Relaxed structures: Fm-3m Co2FeAl(100) on Fm-3m Li2O(111)

3 cells of Co2FeAl(100) on 5 of Li2O(111), with [001] along [1-21]; the film is strained by −0.9% and −4.7% in the plane and +3.1% along its normal. The learned potential PET-MAD placed the film on the substrate, for up to three pairs of terminations. DFT then relaxed up to 6 Å on each side of the interface, with the rest of the substrate held and the rest of the film rigid, and the same atoms of each slab alone.

The interface (15 Al, 30 Co, 15 Fe, 70 Li and 35 O atoms), relaxed in r2SCAN+rVV10:
165
Lattice="0 5.5906 0 -8.0693 -2.7953 0 0 0 46.08" pbc="T T F"
Li -8.067 -0.934 7.052
Li -4.84 -0.934 7.052
Li -6.454 1.861 7.052
Li -3.226 1.861 7.052
Li -1.612 4.657 7.052
O -6.453 -0.001 7.679
O -3.225 -0.001 7.679
O -8.067 2.794 7.679
O -4.839 2.794 7.679
O -1.611 2.794 7.679
Li -6.451 -1.863 8.338
Li -8.065 0.932 8.338
Li -4.837 0.932 8.338
Li -1.61 0.932 8.338
Li -3.223 3.727 8.338
Li -6.455 -0.002 9.649
Li -3.227 -0.002 9.649
Li -4.841 2.793 9.649
Li -1.614 2.793 9.649
Li 0 5.588 9.649
O -6.451 -1.864 10.307
O -8.065 0.931 10.307
O -4.837 0.931 10.307
O -1.609 0.931 10.307
O -3.223 3.727 10.307
Li -8.068 -0.934 10.953
Li -4.841 -0.934 10.953
Li -6.454 1.862 10.953
Li -3.227 1.862 10.953
Li -1.613 4.657 10.953
Li -6.455 -1.863 12.259
Li -4.842 0.932 12.259
Li -1.614 0.932 12.259
Li -3.228 3.727 12.259
Li 0 3.727 12.259
O -4.842 -0.932 12.917
O -6.455 1.863 12.917
O -3.228 1.864 12.917
O 0 1.864 12.917
O -1.614 4.659 12.917
Li -6.455 0 13.576
Li -3.228 0 13.576
Li 0 0 13.576
Li -4.842 2.795 13.576
Li -1.614 2.795 13.576
Li -4.842 -0.932 14.894
Li -6.455 1.863 14.894
Li -3.228 1.864 14.894
Li 0 1.864 14.894
Li -1.614 4.659 14.894
O -6.455 0 15.553
O -3.228 0 15.553
O 0 0 15.553
O -4.842 2.795 15.553
O -1.614 2.795 15.553
Li -6.455 -1.863 16.212
Li -4.842 0.932 16.212
Li -1.614 0.932 16.212
Li -3.228 3.727 16.212
Li 0 3.727 16.212
Li -6.455 0 17.53
Li -3.228 0 17.53
Li 0 0 17.53
Li -4.842 2.795 17.53
Li -1.614 2.795 17.53
O -6.455 -1.863 18.188
O -4.842 0.932 18.188
O -1.614 0.932 18.188
O -3.228 3.727 18.188
O 0 3.727 18.188
Li -4.842 -0.932 18.847
Li -6.455 1.863 18.847
Li -3.228 1.864 18.847
Li 0 1.864 18.847
Li -1.614 4.659 18.847
Li -6.46 -1.872 20.157
Li -8.064 0.927 20.153
Li -4.836 0.923 20.157
Li -1.614 0.922 20.157
Li -3.232 3.722 20.153
O -8.062 -0.945 20.808
O -4.835 -0.942 20.818
O -3.233 1.849 20.808
O -6.461 1.852 20.816
O -1.614 4.654 20.813
Li -1.612 2.8 21.438
Li -6.441 -0.012 21.461
Li -3.219 -0.029 21.476
Li -4.854 2.785 21.459
Li -0.009 5.562 21.475
Li -4.865 -0.957 22.817
Li -6.429 1.841 22.809
Li -3.207 1.852 22.755
Li -0.021 1.851 22.755
Li -1.612 4.629 22.854
O -6.41 -0.034 23.426
O -4.885 2.761 23.416
O -1.609 2.759 23.357
O -3.2 -0.037 23.48
O -0.028 5.555 23.469
Li -7.998 0.906 24.033
Li -3.289 3.693 24.038
Li -6.561 -1.85 24.055
Li -4.738 0.951 24.062
Li -1.616 0.984 24.073
Co -5.897 -0.203 25.839
Co -3.035 -0.169 25.805
Co -0.206 5.418 25.811
Co -5.455 2.575 25.855
Co -0.433 2.483 26.035
Co -2.869 2.472 26.061
Al -7.022 1.2 27.414
Al -4.324 4.003 27.407
Fe -1.639 3.976 27.445
Fe -7.006 -1.646 27.454
Fe -4.336 1.145 27.455
Al -1.633 1.065 27.518
Co -2.999 -0.259 28.933
Co -5.688 -0.24 28.898
Co -5.656 2.558 28.894
Co -2.987 2.559 28.9
Co -0.289 2.559 28.899
Co -0.273 5.333 28.934
Al -7.014 -1.642 30.374
Fe -7.01 1.149 30.369
Al -4.329 1.154 30.373
Fe -1.637 1.154 30.367
Fe -4.332 3.944 30.37
Al -1.636 3.94 30.377
Co -5.671 -0.249 31.826
Co -2.981 -0.249 31.826
Co -5.671 2.547 31.826
Co -2.981 2.547 31.826
Co -0.292 2.547 31.826
Co -0.292 5.342 31.826
Fe -7.016 -1.646 33.281
Al -7.016 1.149 33.281
Fe -4.326 1.149 33.281
Al -1.637 1.149 33.281
Al -4.326 3.944 33.281
Fe -1.637 3.944 33.281
Co -5.671 -0.249 34.735
Co -2.981 -0.249 34.735
Co -5.671 2.547 34.735
Co -2.981 2.547 34.735
Co -0.292 2.547 34.735
Co -0.292 5.342 34.735
Al -7.016 -1.646 36.19
Fe -7.016 1.149 36.19
Al -4.326 1.149 36.19
Fe -1.637 1.149 36.19
Fe -4.326 3.944 36.19
Al -1.637 3.944 36.19
Co -5.671 -0.249 37.644
Co -2.981 -0.249 37.644
Co -5.671 2.547 37.644
Co -2.981 2.547 37.644
Co -0.292 2.547 37.644
Co -0.292 5.342 37.644
Fe -7.016 -1.646 39.099
Al -7.016 1.149 39.099
Fe -4.326 1.149 39.099
Al -1.637 1.149 39.099
Al -4.326 3.944 39.099
Fe -1.637 3.944 39.099

The strained slab of Fm-3m Co2FeAl(100) alone (15 Al, 30 Co and 15 Fe atoms), relaxed in r2SCAN+rVV10:
60
Lattice="0 5.5906 0 -8.0693 -2.7953 0 0 0 26.88" pbc="T T F"
Co -5.668 -0.321 6.764
Co -2.979 -0.321 6.765
Co -5.668 2.475 6.765
Co -2.979 2.475 6.764
Co -0.289 2.475 6.765
Co -0.289 5.27 6.764
Al -7.013 1.077 8.324
Al -1.634 1.077 8.324
Al -4.323 3.872 8.324
Fe -7.013 -1.718 8.372
Fe -4.324 1.077 8.372
Fe -1.634 3.872 8.372
Co -5.668 -0.321 9.791
Co -2.979 -0.321 9.791
Co -5.668 2.475 9.791
Co -2.978 2.474 9.791
Co -0.289 2.475 9.791
Co -0.288 5.27 9.791
Al -7.013 -1.718 11.27
Fe -7.013 1.077 11.264
Al -4.324 1.077 11.27
Fe -1.634 1.077 11.264
Fe -4.323 3.872 11.264
Al -1.634 3.872 11.27
Co -5.668 -0.321 12.713
Co -2.979 -0.321 12.713
Co -5.668 2.475 12.713
Co -2.979 2.475 12.713
Co -0.289 2.475 12.713
Co -0.289 5.27 12.713
Fe -7.013 -1.718 14.167
Al -7.013 1.077 14.167
Fe -4.324 1.077 14.167
Al -1.634 1.077 14.167
Al -4.324 3.872 14.167
Fe -1.634 3.872 14.167
Co -5.668 -0.321 15.622
Co -2.979 -0.321 15.622
Co -5.668 2.475 15.622
Co -2.979 2.475 15.622
Co -0.289 2.475 15.622
Co -0.289 5.27 15.622
Al -7.013 -1.718 17.076
Fe -7.013 1.077 17.076
Al -4.324 1.077 17.076
Fe -1.634 1.077 17.076
Fe -4.324 3.872 17.076
Al -1.634 3.872 17.076
Co -5.668 -0.321 18.531
Co -2.979 -0.321 18.531
Co -5.668 2.475 18.531
Co -2.979 2.475 18.531
Co -0.289 2.475 18.531
Co -0.289 5.27 18.531
Fe -7.013 -1.718 19.985
Al -7.013 1.077 19.985
Fe -4.324 1.077 19.985
Al -1.634 1.077 19.985
Al -4.324 3.872 19.985
Fe -1.634 3.872 19.985

The interface (15 Al, 30 Co, 15 Fe, 70 Li and 35 O atoms), relaxed in r2SCAN+rVV10:
165
Lattice="0 5.5906 0 -8.0693 -2.7953 0 0 0 46.08" pbc="T T F"
Li -8.067 -0.934 6.829
Li -4.84 -0.934 6.829
Li -6.454 1.861 6.829
Li -3.226 1.861 6.829
Li -1.612 4.657 6.829
O -6.453 -0.001 7.456
O -3.225 -0.001 7.456
O -8.067 2.794 7.456
O -4.839 2.794 7.456
O -1.611 2.794 7.456
Li -6.451 -1.863 8.115
Li -8.065 0.932 8.115
Li -4.837 0.932 8.115
Li -1.61 0.932 8.115
Li -3.223 3.727 8.115
Li -6.455 -0.002 9.427
Li -3.227 -0.002 9.427
Li -4.841 2.793 9.427
Li -1.614 2.793 9.427
Li 0 5.588 9.427
O -6.451 -1.864 10.084
O -8.065 0.931 10.084
O -4.837 0.931 10.084
O -1.609 0.931 10.084
O -3.223 3.727 10.084
Li -8.068 -0.934 10.731
Li -4.841 -0.934 10.731
Li -6.454 1.862 10.731
Li -3.227 1.862 10.731
Li -1.613 4.657 10.731
Li -6.455 -1.863 12.036
Li -4.842 0.932 12.036
Li -1.614 0.932 12.036
Li -3.228 3.727 12.036
Li 0 3.727 12.036
O -4.842 -0.932 12.695
O -6.455 1.863 12.695
O -3.228 1.864 12.695
O 0 1.864 12.695
O -1.614 4.659 12.695
Li -6.455 0 13.354
Li -3.228 0 13.354
Li 0 0 13.354
Li -4.842 2.795 13.354
Li -1.614 2.795 13.354
Li -4.842 -0.932 14.672
Li -6.455 1.863 14.672
Li -3.228 1.864 14.672
Li 0 1.864 14.672
Li -1.614 4.659 14.672
O -6.455 0 15.33
O -3.228 0 15.33
O 0 0 15.33
O -4.842 2.795 15.33
O -1.614 2.795 15.33
Li -6.455 -1.863 15.989
Li -4.842 0.932 15.989
Li -1.614 0.932 15.989
Li -3.228 3.727 15.989
Li 0 3.727 15.989
Li -6.455 0 17.307
Li -3.228 0 17.307
Li 0 0 17.307
Li -4.842 2.795 17.307
Li -1.614 2.795 17.307
O -6.455 -1.863 17.966
O -4.842 0.932 17.966
O -1.614 0.932 17.966
O -3.228 3.727 17.966
O 0 3.727 17.966
Li -4.842 -0.932 18.625
Li -6.455 1.863 18.625
Li -3.228 1.864 18.625
Li 0 1.864 18.625
Li -1.614 4.659 18.625
Li -6.457 -1.862 19.942
Li -8.067 0.934 19.941
Li -4.838 0.929 19.942
Li -1.615 0.93 19.942
Li -3.228 3.726 19.941
O -8.067 -0.93 20.59
O -4.831 -0.93 20.609
O -6.456 1.867 20.593
O -3.228 1.852 20.606
O -1.621 4.664 20.608
Li -1.613 2.804 21.248
Li -6.45 0.002 21.253
Li -3.224 -0.014 21.272
Li -4.842 2.798 21.251
Li -0.004 5.588 21.257
Li -4.857 -0.933 22.611
Li -6.436 1.873 22.581
Li -3.219 1.851 22.574
Li -0.014 1.872 22.564
Li -1.606 4.662 22.623
O -6.438 0.004 23.212
O -0.013 0.006 23.235
O -4.848 2.789 23.209
O -1.612 2.792 23.19
O -3.219 -0.012 23.345
Li -6.518 -1.827 23.885
Li -8.02 0.954 23.857
Li -4.833 0.964 23.92
Li -1.591 0.985 23.932
Li -3.239 3.686 23.86
Al -3.104 -0.231 26.14
Al -5.75 2.542 26.25
Fe -5.865 -0.233 26.293
Al -0.42 2.538 26.278
Fe -0.329 5.348 26.268
Fe -3.077 2.544 26.38
Co -4.434 1.126 27.649
Co -1.748 1.118 27.649
Co -4.431 3.973 27.641
Co -1.75 3.982 27.646
Co -7.12 -1.652 27.677
Co -7.129 1.159 27.683
Al -5.779 -0.247 29.185
Fe -3.092 -0.246 29.183
Fe -0.409 2.55 29.182
Fe -5.769 2.55 29.184
Al -3.089 2.551 29.163
Al -0.401 5.346 29.192
Co -7.124 -1.642 30.623
Co -7.124 1.152 30.621
Co -4.432 1.154 30.623
Co -1.748 1.155 30.621
Co -4.432 3.946 30.622
Co -1.748 3.945 30.623
Fe -5.779 -0.245 32.09
Al -3.09 -0.245 32.09
Al -5.779 2.55 32.09
Fe -3.09 2.55 32.09
Al -0.4 2.55 32.09
Fe -0.4 5.346 32.09
Co -7.124 -1.643 33.545
Co -7.124 1.153 33.545
Co -4.435 1.153 33.545
Co -1.745 1.153 33.545
Co -4.435 3.948 33.545
Co -1.745 3.948 33.545
Al -5.779 -0.245 34.999
Fe -3.09 -0.245 34.999
Fe -5.779 2.55 34.999
Al -3.09 2.55 34.999
Fe -0.4 2.55 34.999
Al -0.4 5.346 34.999
Co -7.124 -1.643 36.454
Co -7.124 1.153 36.454
Co -4.435 1.153 36.454
Co -1.745 1.153 36.454
Co -4.435 3.948 36.454
Co -1.745 3.948 36.454
Fe -5.779 -0.245 37.908
Al -3.09 -0.245 37.908
Al -5.779 2.55 37.908
Fe -3.09 2.55 37.908
Al -0.4 2.55 37.908
Fe -0.4 5.346 37.908
Co -7.124 -1.643 39.363
Co -7.124 1.153 39.363
Co -4.435 1.153 39.363
Co -1.745 1.153 39.363
Co -4.435 3.948 39.363
Co -1.745 3.948 39.363

The strained slab of Fm-3m Co2FeAl(100) alone (15 Al, 30 Co and 15 Fe atoms), relaxed in r2SCAN+rVV10:
60
Lattice="0 5.5906 0 -8.0693 -2.7953 0 0 0 26.88" pbc="T T F"
Al -3.066 -0.267 6.825
Al -5.756 2.528 6.825
Al -0.376 2.528 6.825
Fe -5.756 -0.267 6.959
Fe -3.066 2.528 6.959
Fe -0.377 5.323 6.959
Co -7.101 -1.665 8.289
Co -7.101 1.13 8.288
Co -4.411 1.13 8.289
Co -1.721 1.13 8.288
Co -4.411 3.926 8.288
Co -1.721 3.926 8.289
Al -5.756 -0.267 9.805
Fe -3.066 -0.267 9.807
Fe -5.756 2.528 9.807
Al -3.066 2.528 9.805
Fe -0.376 2.528 9.807
Al -0.376 5.323 9.805
Co -7.101 -1.665 11.25
Co -7.101 1.13 11.249
Co -4.411 1.13 11.25
Co -1.721 1.13 11.249
Co -4.411 3.926 11.249
Co -1.721 3.926 11.25
Fe -5.756 -0.267 12.713
Al -3.066 -0.267 12.713
Al -5.756 2.528 12.713
Fe -3.066 2.528 12.713
Al -0.376 2.528 12.713
Fe -0.376 5.323 12.713
Co -7.101 -1.665 14.167
Co -7.101 1.13 14.167
Co -4.411 1.13 14.167
Co -1.721 1.13 14.167
Co -4.411 3.926 14.167
Co -1.721 3.926 14.167
Al -5.756 -0.267 15.622
Fe -3.066 -0.267 15.622
Fe -5.756 2.528 15.622
Al -3.066 2.528 15.622
Fe -0.376 2.528 15.622
Al -0.376 5.323 15.622
Co -7.101 -1.665 17.076
Co -7.101 1.13 17.076
Co -4.411 1.13 17.076
Co -1.721 1.13 17.076
Co -4.411 3.926 17.076
Co -1.721 3.926 17.076
Fe -5.756 -0.267 18.531
Al -3.066 -0.267 18.531
Al -5.756 2.528 18.531
Fe -3.066 2.528 18.531
Al -0.376 2.528 18.531
Fe -0.376 5.323 18.531
Co -7.101 -1.665 19.985
Co -7.101 1.13 19.985
Co -4.411 1.13 19.985
Co -1.721 1.13 19.985
Co -4.411 3.926 19.985
Co -1.721 3.926 19.985
